Relaxed surfaces of YCu6O8 (Fm-3m)

Miller indices refer to the conventional cell with roughly a = 9.3 Å. A slab's termination, or an adsorbate's site, needn't be the most stable one. Unless it was free, the lattice is the bulk crystal's, which may come from another functional.

A (111) slab (12 Cu, 16 O and 2 Y atoms, net moment 2 μB), relaxed in r2SCAN with the first 15 atoms held:
30
Lattice="6.5073 0 0 -3.2536 5.6355 0 0 0 24.4675" pbc="T T F"
O 0 2.191 6.632
O -1.357 4.54 6.632
O 1.357 4.54 6.632
Y 0 0 7.163
Cu -1.599 2.834 7.262
Cu 1.599 2.834 7.262
Cu 0 5.603 7.262
O 1.907 1.101 7.936
O 4.6 1.101 7.936
O 3.254 3.433 7.936
O 0 0 9.456
Cu 1.627 0.939 9.836
Cu 4.88 0.939 9.836
Cu 3.254 3.757 9.836
O 3.254 1.878 10.217
O 1.371 0.791 11.741
O 5.137 0.791 11.741
O 3.254 4.053 11.741
Cu 0 1.88 12.478
Y 3.254 1.878 12.544
Cu -1.626 4.695 12.478
Cu 1.626 4.695 12.478
O -1.368 2.967 13.239
O 1.368 2.967 13.239
O 0 5.337 13.239
O 3.254 1.878 15.07
Cu -1.563 2.855 15.158
Cu 1.563 2.855 15.158
Cu 0 5.562 15.158
O 0 3.757 15.694

A (111) slab with H added as an adsorbate (12 Cu, 1 H, 16 O and 2 Y atoms, net moment 1 μB), relaxed in r2SCAN with the first 15 atoms held:
31
Lattice="6.5073 0 0 -3.2536 5.6355 0 0 0 24.4675" pbc="T T F"
O 0 3.757 6.252
Cu -1.567 2.853 6.784
Cu 1.567 2.853 6.784
Cu 0 5.566 6.784
O 3.254 1.878 6.865
O -1.365 2.969 8.695
O 1.365 2.969 8.695
O 0 5.333 8.695
Cu 0 1.878 9.456
Y 3.254 1.878 9.456
Cu -1.627 4.696 9.456
Cu 1.627 4.696 9.456
O 1.365 0.788 10.217
O 5.143 0.788 10.217
O 3.254 4.06 10.217
O 3.248 1.882 11.725
Cu 1.624 0.946 12.138
Cu 4.885 0.936 12.108
Cu 3.247 3.756 12.138
O -3.247 5.632 12.549
O 4.625 1.087 13.987
O 1.875 1.104 14.055
O 3.235 3.46 14.055
Cu 3.27 0.015 14.756
Y 6.453 0.031 14.813
Cu 1.594 2.837 14.771
Cu 4.876 2.796 14.756
O 0.002 2.191 15.468
O 1.357 4.538 15.468
O -1.358 4.541 15.666
H -0.752 4.191 16.338

A (111) slab with CO added as an adsorbate (1 C, 12 Cu, 17 O and 2 Y atoms), relaxed in r2SCAN with the first 15 atoms held:
32
Lattice="6.5073 0 0 -3.2536 5.6355 0 0 0 24.4675" pbc="T T F"
O 0 3.757 6.252
Cu -1.567 2.853 6.784
Cu 1.567 2.853 6.784
Cu 0 5.566 6.784
O 3.254 1.878 6.865
O -1.365 2.969 8.695
O 1.365 2.969 8.695
O 0 5.333 8.695
Cu 0 1.878 9.456
Y 3.254 1.878 9.456
Cu -1.627 4.696 9.456
Cu 1.627 4.696 9.456
O 1.365 0.788 10.217
O 5.143 0.788 10.217
O 3.254 4.06 10.217
O 3.254 1.878 11.742
Cu 1.616 0.933 12.12
Cu 4.891 0.933 12.12
Cu 3.254 3.769 12.12
O 0 0 12.56
O 1.81 1.043 14.046
O 4.698 1.043 14.046
O 3.254 3.545 14.046
Cu 3.254 0.033 14.738
Cu 1.657 2.799 14.738
Cu 4.85 2.799 14.738
Y -3.254 5.635 14.843
O 0 2.4 15.675
O -1.173 4.433 15.676
O 1.173 4.433 15.676
C 0 3.756 16.422
O 0 3.755 17.615

A (111) slab with CO added as an adsorbate (1 C, 12 Cu, 17 O and 2 Y atoms), relaxed in r2SCAN with the first 15 atoms held:
32
Lattice="6.5073 0 0 -3.2536 5.6355 0 0 0 24.4675" pbc="T T F"
O 0 3.757 6.252
Cu -1.567 2.853 6.784
Cu 1.567 2.853 6.784
Cu 0 5.566 6.784
O 3.254 1.878 6.865
O -1.365 2.969 8.695
O 1.365 2.969 8.695
O 0 5.333 8.695
Cu 0 1.878 9.456
Y 3.254 1.878 9.456
Cu -1.627 4.696 9.456
Cu 1.627 4.696 9.456
O 1.365 0.788 10.217
O 5.143 0.788 10.217
O 3.254 4.06 10.217
O 3.238 1.869 11.739
Cu 4.887 0.919 12.098
Cu 3.239 3.772 12.098
Cu 1.628 0.94 12.188
O 0.012 0.007 12.561
O 4.615 0.99 13.975
O 3.165 3.501 13.975
O 1.797 1.037 14.217
Cu 4.696 2.711 14.667
Y 3.154 5.578 14.844
Cu 1.589 2.83 14.867
Cu -0.008 5.597 14.867
O 1.363 4.544 15.582
O -0.238 2.33 15.826
O -1.355 4.264 15.824
C -0.602 3.409 16.602
O -0.377 3.541 17.757

A (111) slab (12 Cu, 16 O and 2 Y atoms, net moment 1.8 μB), relaxed in RPBE with the first 18 atoms held:
30
Lattice="6.6637 0 0 -3.3319 5.7709 0 0 0 24.6396" pbc="T T F"
O 1.922 1.109 6.631
O 4.742 1.109 6.631
O 3.332 3.552 6.631
Y 0 0 7.215
Cu 3.332 0.037 7.269
Cu 1.698 2.867 7.269
Cu 4.965 2.867 7.269
O 0 2.241 7.969
O -1.391 4.65 7.969
O 1.391 4.65 7.969
O 0 0 9.533
Cu 0 1.924 9.911
Cu -1.666 4.809 9.911
Cu 1.666 4.809 9.911
O 0 3.847 10.288
O 0 1.635 11.852
O -1.916 4.954 11.852
O 1.916 4.954 11.852
Cu 1.671 0.965 12.591
Cu 4.992 0.965 12.591
Cu 3.332 3.841 12.591
Y 0 3.847 12.685
O 3.332 0.301 13.358
O 1.927 2.735 13.358
O 4.737 2.735 13.358
O 0 3.847 15.217
Cu 3.332 0.077 15.354
Cu 1.733 2.847 15.354
Cu 4.931 2.847 15.354
O 3.332 1.924 15.891

A (111) slab with N added as an adsorbate (12 Cu, 1 N, 16 O and 2 Y atoms, net moment 2.1 μB), relaxed in RPBE with the first 19 atoms held:
31
Lattice="6.6637 0 0 -3.3319 5.7709 0 0 0 24.6396" pbc="T T F"
O 3.332 1.924 6.232
Cu 3.332 0.069 6.76
Cu 1.726 2.851 6.76
Cu 4.938 2.851 6.76
O 0 3.847 6.848
O 3.332 0.287 8.744
O 1.915 2.742 8.744
O 4.749 2.742 8.744
Cu 1.666 0.962 9.503
Cu 4.998 0.962 9.503
Y 0 3.847 9.503
Cu 3.332 3.847 9.503
O 0 1.635 10.288
O -1.916 4.954 10.288
O 1.916 4.954 10.288
O 0 3.847 11.852
Cu 0 1.924 12.229
Cu -1.666 4.809 12.229
Cu 1.666 4.809 12.229
O 0 0 12.616
O 0 2.11 14.231
O -1.505 4.716 14.231
O 1.505 4.716 14.231
Y 0 0 14.835
Cu -1.561 2.946 15.034
Cu 1.561 2.946 15.034
Cu 0 5.65 15.034
O 2.204 1.273 15.998
O 4.459 1.273 15.998
O 3.332 3.226 15.998
N 3.332 1.924 16.673

A (111) slab with N added as an adsorbate (12 Cu, 1 N, 16 O and 2 Y atoms, net moment 0.7 μB), relaxed in RPBE with the first 18 atoms held:
31
Lattice="6.6637 0 0 -3.3319 5.7709 0 0 0 24.6396" pbc="T T F"
O 1.922 1.109 6.631
O 4.742 1.109 6.631
O 3.332 3.552 6.631
Y 0 0 7.215
Cu 3.332 0.037 7.269
Cu 1.698 2.867 7.269
Cu 4.965 2.867 7.269
O 0 2.241 7.969
O -1.391 4.65 7.969
O 1.391 4.65 7.969
O 0 0 9.533
Cu 0 1.924 9.911
Cu -1.666 4.809 9.911
Cu 1.666 4.809 9.911
O 0 3.847 10.288
O 0 1.635 11.852
O -1.916 4.954 11.852
O 1.916 4.954 11.852
Cu 1.679 0.956 12.626
Cu 4.985 0.956 12.626
Y 0 3.845 12.638
Cu 3.332 3.843 12.591
O 3.332 0.282 13.434
O 1.932 2.743 13.366
O 4.731 2.743 13.366
O 0 3.691 15.232
Cu 1.773 3.014 15.315
Cu 4.891 3.014 15.315
Cu 0 5.564 15.411
N 3.332 2.481 16.136
O 3.332 1.277 16.583

A (111) slab (12 Cu, 16 O and 2 Y atoms, net moment 1.9 μB), relaxed in RPBE with the first 19 atoms held:
30
Lattice="6.6637 0 0 -3.3319 5.7709 0 0 0 24.6396" pbc="T T F"
O 3.332 1.924 6.232
Cu 3.332 0.069 6.76
Cu 1.726 2.851 6.76
Cu 4.938 2.851 6.76
O 0 3.847 6.848
O 3.332 0.287 8.744
O 1.915 2.742 8.744
O 4.749 2.742 8.744
Cu 1.666 0.962 9.503
Cu 4.998 0.962 9.503
Y 0 3.847 9.503
Cu 3.332 3.847 9.503
O 0 1.635 10.288
O -1.916 4.954 10.288
O 1.916 4.954 10.288
O 0 3.847 11.852
Cu 0 1.924 12.229
Cu -1.666 4.809 12.229
Cu 1.666 4.809 12.229
O 0 0 12.653
O 0 2.242 14.178
O -1.39 4.65 14.178
O 1.39 4.65 14.178
Cu 3.332 0.036 14.879
Cu 1.698 2.867 14.879
Cu 4.966 2.867 14.879
Y 0 0 14.951
O 1.923 1.11 15.518
O 4.74 1.11 15.518
O 3.332 3.55 15.518

A (111) slab with CH3 added as an adsorbate (1 C, 12 Cu, 3 H, 16 O and 2 Y atoms, net moment 1 μB), relaxed in r2SCAN with the first 15 atoms held:
34
Lattice="6.5073 0 0 -3.2536 5.6355 0 0 0 24.4675" pbc="T T F"
O 0 3.757 6.252
Cu -1.567 2.853 6.784
Cu 1.567 2.853 6.784
Cu 0 5.566 6.784
O 3.254 1.878 6.865
O -1.365 2.969 8.695
O 1.365 2.969 8.695
O 0 5.333 8.695
Cu 0 1.878 9.456
Y 3.254 1.878 9.456
Cu -1.627 4.696 9.456
Cu 1.627 4.696 9.456
O 1.365 0.788 10.217
O 5.143 0.788 10.217
O 3.254 4.06 10.217
O 3.247 1.881 11.725
Cu 1.628 0.941 12.138
Cu 4.878 0.939 12.112
Cu 3.251 3.753 12.138
O -3.252 5.633 12.535
O 4.608 1.093 13.996
O 1.888 1.084 14.058
O 3.256 3.454 14.058
Y 6.441 0.035 14.779
Cu -1.62 2.805 14.797
Cu 1.608 2.826 14.764
Cu 0.012 5.63 14.797
O 0.019 2.178 15.454
O 1.374 4.524 15.455
O -1.427 4.576 15.735
C -1.14 4.412 17.13
H -0.202 3.877 17.254
H -1.952 3.851 17.603
H -1.071 5.395 17.605
